Relaxed structures: ZnGeO3

The amount of Ti in ZnGeO3 was varied, by putting it in place of one Ge atom in cells of 40 and 20 atoms. In each cell the atoms and the lattice relaxed.

ZnGeO3 (Pnma), relaxed in HSEsol:
{"group": "Pnma", "cell": {"a": 5.031, "b": 7.247, "c": 4.95}, "sites": [["Ge", "4a", 0, 0, 0], ["O", "4c", 0.0579, 0.75, 0.1134], ["O", "8d", 0.1907, 0.5604, 0.6849], ["Zn", "4c", 0.0394, 0.25, 0.4953]]}

Ti substituting for Ge in ZnGeO3 (Pnma), 12.5% Ti, relaxed in HSE06:
40
Lattice="-5.0867 0.0109 -4.9984 5.0943 -0.0111 -5.006 0.016 -7.324 -0.0001" pbc="T T T"
O 0.282 -1.879 -9.439
O -0.978 -6.882 -8.405
O -0.981 -4.13 -8.443
Zn 0.213 -5.481 -7.509
Zn -0.184 -1.841 -7.475
O -2.838 -5.479 -6.937
O 2.286 -5.492 -6.928
O 0.982 -3.235 -6.58
O 0.949 -0.423 -6.595
O 3.491 -0.437 -5.962
O -1.551 -3.225 -5.932
O 3.533 -3.206 -5.943
O -1.58 -0.425 -5.91
O -0.281 -5.49 -5.556
Zn -2.331 -5.483 -4.985
Zn 2.752 -5.483 -4.973
Ge 0.012 -3.662 -5.002
Zn -2.728 -1.841 -5.032
Zn 2.355 -1.841 -5.02
Ge 0.004 0 -5.002
O 0.304 -1.834 -4.448
O 1.604 -6.899 -4.094
O -3.509 -4.118 -4.061
O 1.574 -4.099 -4.073
O -3.467 -6.887 -4.043
O -0.925 -6.902 -3.41
O -0.958 -4.089 -3.424
O -2.263 -1.832 -3.077
O 2.862 -1.845 -3.067
Zn 0.208 -5.484 -2.53
Ge -2.535 -3.657 -2.499
Ge 2.555 -3.668 -2.503
Zn -0.189 -1.843 -2.495
Ge -2.543 0.005 -2.499
Ge 2.547 -0.006 -2.503
O 1.005 -3.194 -1.562
O 1.002 -0.442 -1.599
O -0.258 -5.445 -0.566
Ge 0.008 -3.662 0
Ti 0 0 0

Ti substituting for Ge in ZnGeO3 (Pnma), 12.5% Ti, relaxed in PBEsol:
40
Lattice="-5.0857 0.0111 -5.0125 5.0967 -0.0112 -5.0236 0.0162 -7.352 0" pbc="T T T"
O 0.303 -1.885 -9.46
O -0.973 -4.169 -8.463
O -0.964 -6.902 -8.424
Zn 0.217 -5.508 -7.53
Zn -0.182 -1.846 -7.507
O -2.864 -5.499 -6.947
O 2.265 -5.515 -6.936
O 0.972 -3.236 -6.617
O 0.937 -0.432 -6.632
O 3.526 -3.2 -5.953
O 3.487 -0.448 -5.97
O -1.559 -3.223 -5.938
O -1.593 -0.436 -5.915
O -0.308 -5.512 -5.585
Zn -2.331 -5.509 -5.003
Zn 2.767 -5.506 -4.989
Ge 0.014 -3.676 -5.018
Zn -2.74 -1.846 -5.048
Zn 2.358 -1.843 -5.033
Ge 0.006 0 -5.018
O 0.335 -1.84 -4.451
O -3.459 -6.904 -4.066
O 1.621 -6.916 -4.122
O -3.499 -4.152 -4.084
O 1.586 -4.129 -4.099
O -0.909 -6.92 -3.404
O -0.945 -4.116 -3.419
O 2.891 -1.853 -3.089
O -2.238 -1.837 -3.101
Zn 0.209 -5.506 -2.529
Ge -2.535 -3.67 -2.506
Ge 2.556 -3.682 -2.512
Zn -0.19 -1.844 -2.506
Ge -2.543 0.006 -2.506
Ge 2.548 -0.006 -2.512
O 1 -3.183 -1.573
O 0.991 -0.45 -1.612
O -0.276 -5.467 -0.577
Ge 0.008 -3.676 0
Ti 0 0 0

Ti substituting for Ge in ZnGeO3 (Pnma), 12.5% Ti, relaxed in r2SCAN:
40
Lattice="-5.0887 0.012 -5.0005 5.0967 -0.0123 -5.0086 0.0177 -7.3322 -0.0002" pbc="T T T"
O 0.289 -1.885 -9.434
O -0.974 -6.883 -8.402
O -0.98 -4.144 -8.445
Zn 0.218 -5.488 -7.514
Zn -0.187 -1.843 -7.478
O -2.847 -5.484 -6.933
O 2.283 -5.499 -6.923
O 0.981 -3.234 -6.588
O 0.944 -0.427 -6.604
O 3.486 -0.445 -5.962
O -1.552 -3.222 -5.931
O 3.534 -3.201 -5.944
O -1.586 -0.431 -5.908
O -0.287 -5.496 -5.565
Zn -2.327 -5.489 -4.986
Zn 2.762 -5.49 -4.973
Ge 0.013 -3.666 -5.005
Zn -2.736 -1.842 -5.037
Zn 2.353 -1.843 -5.024
Ge 0.004 0 -5.005
O 0.313 -1.836 -4.444
O 1.611 -6.902 -4.102
O -3.508 -4.131 -4.066
O 1.578 -4.11 -4.079
O -3.46 -6.888 -4.048
O -0.918 -6.905 -3.405
O -0.955 -4.098 -3.421
O -2.257 -1.833 -3.086
O 2.872 -1.848 -3.076
Zn 0.213 -5.49 -2.531
Ge -2.535 -3.66 -2.5
Ge 2.557 -3.672 -2.504
Zn -0.192 -1.844 -2.496
Ge -2.544 0.006 -2.5
Ge 2.548 -0.006 -2.504
O 1.005 -3.189 -1.564
O 1 -0.45 -1.608
O -0.263 -5.448 -0.575
Ge 0.009 -3.666 0
Ti 0 0 0

Ti substituting for Ge in ZnGeO3 (Pnma), 12.5% Ti, relaxed in r2SCAN+rVV10:
40
Lattice="-5.0786 0.0119 -4.9876 5.0866 -0.0121 -4.9956 0.0175 -7.311 -0.0002" pbc="T T T"
O 0.289 -1.879 -9.408
O -0.971 -6.861 -8.379
O -0.976 -4.132 -8.422
Zn 0.223 -5.473 -7.497
Zn -0.192 -1.837 -7.457
O -2.84 -5.469 -6.913
O 2.279 -5.483 -6.903
O 0.978 -3.223 -6.571
O 0.941 -0.427 -6.588
O -1.551 -3.212 -5.915
O 3.526 -3.191 -5.928
O -1.583 -0.431 -5.892
O 3.477 -0.445 -5.945
O -0.285 -5.48 -5.552
Zn -2.318 -5.473 -4.971
Zn 2.761 -5.475 -4.958
Ge 0.013 -3.656 -4.992
Zn -2.736 -1.836 -5.026
Zn 2.343 -1.838 -5.013
Ge 0.004 0 -4.992
O 0.311 -1.831 -4.431
O 1.609 -6.881 -4.091
O -3.5 -4.121 -4.056
O 1.576 -4.1 -4.069
O -3.452 -6.866 -4.039
O -0.916 -6.885 -3.395
O -0.953 -4.088 -3.412
O -2.253 -1.828 -3.08
O 2.866 -1.843 -3.07
Zn 0.217 -5.474 -2.527
Ge 2.552 -3.662 -2.498
Ge -2.531 -3.65 -2.494
Zn -0.197 -1.839 -2.487
Ge -2.539 0.006 -2.494
Ge 2.543 -0.006 -2.498
O 1.002 -3.179 -1.561
O 0.997 -0.45 -1.604
O -0.263 -5.432 -0.576
Ge 0.009 -3.655 0
Ti 0 0 0

Ti substituting for Ge in ZnGeO3 (Pnma), 12.5% Ti, relaxed in HSEsol:
40
Lattice="-5.0465 0.0108 -4.958 5.0541 -0.0109 -4.9656 0.0158 -7.2643 -0.0001" pbc="T T T"
O 0.286 -1.863 -9.358
O -0.969 -4.1 -8.372
O -0.966 -6.821 -8.333
Zn 0.217 -5.437 -7.45
Zn -0.188 -1.825 -7.414
O -2.821 -5.435 -6.878
O 2.263 -5.448 -6.868
O 0.97 -3.206 -6.531
O 0.937 -0.421 -6.546
O -1.543 -3.196 -5.88
O 3.501 -3.176 -5.892
O -1.572 -0.425 -5.859
O 3.458 -0.438 -5.909
O -0.284 -5.445 -5.514
Ge 0.012 -3.632 -4.962
Zn -2.714 -1.825 -4.993
Zn 2.331 -1.827 -4.979
Ge 0.004 0 -4.962
Zn -2.308 -5.438 -4.945
Zn 2.737 -5.439 -4.931
O 0.307 -1.819 -4.409
O 1.595 -6.84 -4.064
O -3.435 -6.826 -4.015
O -3.478 -4.088 -4.032
O 1.566 -4.069 -4.044
O -0.913 -6.843 -3.378
O -0.947 -4.058 -3.393
O -2.24 -1.817 -3.055
O 2.845 -1.83 -3.046
Zn 0.211 -5.439 -2.51
Ge -2.515 -3.627 -2.479
Ge 2.535 -3.638 -2.483
Zn -0.194 -1.827 -2.474
Ge -2.523 0.005 -2.479
Ge 2.527 -0.005 -2.483
O 0.993 -3.165 -1.552
O 0.989 -0.443 -1.59
O -0.263 -5.401 -0.566
Ge 0.008 -3.632 0
Ti 0 0 0

Ti substituting for Ge in ZnGeO3 (Pnma), 25% Ti, relaxed in HSE06:
20
Lattice="-0.0067 0.0006 5.0116 5.1094 -0.0229 -0.0067 -0.0335 7.3438 0.0008" pbc="T T T"
Ti 0 0 0
Zn 2.742 1.846 0.024
Ge -0.017 3.672 0
O 0.254 5.458 0.56
O 1.621 0.417 0.939
O 1.549 3.205 0.942
O 4.132 0.409 1.614
O 4.096 3.192 1.562
O 2.826 5.482 1.923
Ge 2.551 -0.011 2.502
Zn 0.183 1.858 2.492
Ge 2.535 3.661 2.503
Zn 4.886 5.463 2.514
O 2.243 1.839 3.083
O 0.973 4.129 3.443
O 0.938 6.912 3.392
O 3.52 4.116 4.064
O 3.448 6.904 4.067
O 4.815 1.864 4.446
Zn 2.327 5.475 4.982

Ti substituting for Ge in ZnGeO3 (Pnma), 25% Ti, relaxed in PBEsol:
20
Lattice="-0.0101 0.0003 5.0237 5.1084 -0.0231 -0.0102 -0.0335 7.367 0.0005" pbc="T T T"
Ti 0 0 0
Zn 2.751 1.845 0.023
Ge -0.017 3.683 0
O 0.273 5.477 0.569
O 1.63 0.425 0.927
O 1.559 3.198 0.931
O 4.144 0.414 1.625
O 4.103 3.182 1.574
O 2.85 5.501 1.911
Ge 2.549 -0.011 2.507
Zn 0.181 1.857 2.505
Ge 2.532 3.672 2.507
Zn 4.883 5.487 2.509
O 2.215 1.843 3.103
O 0.962 4.162 3.44
O 0.921 6.93 3.389
O 3.506 4.146 4.083
O 3.435 6.919 4.087
O 4.792 1.868 4.445
Zn 2.314 5.499 4.991

Ti substituting for Ge in ZnGeO3 (Pnma), 25% Ti, relaxed in r2SCAN:
20
Lattice="-0.0071 0.0005 5.0144 5.1117 -0.0255 -0.0071 -0.0371 7.3531 0.0008" pbc="T T T"
Ti 0 0 0
Zn 2.749 1.846 0.026
Ge -0.019 3.677 0
O 0.259 5.461 0.567
O 1.63 0.423 0.935
O 1.551 3.201 0.939
O 4.138 0.413 1.625
O 4.098 3.187 1.567
O 2.833 5.488 1.915
Ge 2.552 -0.012 2.504
Zn 0.185 1.86 2.494
Ge 2.534 3.664 2.504
Zn 4.883 5.468 2.514
O 2.235 1.84 3.093
O 0.969 4.141 3.441
O 0.929 6.915 3.383
O 3.517 4.128 4.07
O 3.437 6.905 4.073
O 4.808 1.867 4.441
Zn 2.319 5.482 4.983

Ti substituting for Ge in ZnGeO3 (Pnma), 25% Ti, relaxed in r2SCAN+rVV10:
20
Lattice="-0.007 0.0004 5.0012 5.1018 -0.025 -0.0071 -0.0364 7.3318 0.0005" pbc="T T T"
Ti 0 0 0
Zn 2.749 1.84 0.028
Ge -0.018 3.666 0
O 0.259 5.445 0.568
O 1.628 0.423 0.931
O 1.548 3.189 0.936
O 4.131 0.414 1.622
O 4.091 3.177 1.563
O 2.827 5.473 1.908
Ge 2.547 -0.012 2.497
Zn 0.19 1.854 2.484
Ge 2.529 3.654 2.497
Zn 4.868 5.453 2.51
O 2.231 1.834 3.086
O 0.967 4.131 3.432
O 0.927 6.893 3.373
O 3.51 4.118 4.059
O 3.43 6.884 4.064
O 4.799 1.862 4.427
Zn 2.309 5.467 4.967

Ti substituting for Ge in ZnGeO3 (Pnma), 25% Ti, relaxed in HSEsol:
20
Lattice="-0.0065 0.0003 4.9712 5.0684 -0.0224 -0.0065 -0.0326 7.2839 0.0004" pbc="T T T"
Ti 0 0 0
Zn 2.727 1.83 0.024
Ge -0.016 3.642 0
O 0.259 5.414 0.559
O 1.613 0.418 0.927
O 1.542 3.176 0.93
O 4.103 0.41 1.606
O 4.068 3.164 1.553
O 2.809 5.439 1.904
Ge 2.531 -0.011 2.482
Zn 0.188 1.842 2.471
Ge 2.515 3.631 2.483
Zn 4.842 5.42 2.495
O 2.22 1.823 3.061
O 0.961 4.098 3.412
O 0.926 6.852 3.359
O 3.488 4.086 4.035
O 3.416 6.844 4.038
O 4.77 1.848 4.406
Zn 2.302 5.432 4.941
